Relaxed structures: Cu10Sn3 with Zn on 1 of 6 Sn sites

The cell and atoms relaxed within their starting symmetry. The learned potential PET-MAD chose the sites of any additives.

The crystal (Cu20Sn5Zn), relaxed in r2SCAN:
26
Lattice="7.2031 0.0264 -0.0001 -3.5786 6.2596 0 0 -0.0001 7.8124" pbc="T T T"
Cu 1.359 2.061 0.42
Cu -0.004 4.197 0.429
Cu 4.735 0.195 0.513
Cu 4.679 4.04 0.513
Sn -0.973 1.995 1.807
Cu 3.575 2.093 1.808
Sn 2.356 4.411 1.807
Sn -1.415 6.135 1.808
Cu 4.736 0.196 3.102
Cu 4.679 4.041 3.102
Cu 1.359 2.062 3.195
Cu -0.004 4.197 3.185
Cu 0.012 0.003 3.854
Cu 3.591 2.101 4.403
Cu -1.015 2.228 4.438
Cu 2.237 4.182 4.423
Cu -1.12 6.162 4.448
Sn 5.023 0.16 5.714
Zn 1.273 1.876 5.714
Cu 0.073 4.125 5.713
Sn 4.636 4.301 5.714
Cu 3.591 2.101 7.025
Cu -1.015 2.227 6.989
Cu 2.236 4.181 7.003
Cu -1.121 6.162 6.979
Cu 0.011 0.002 7.576
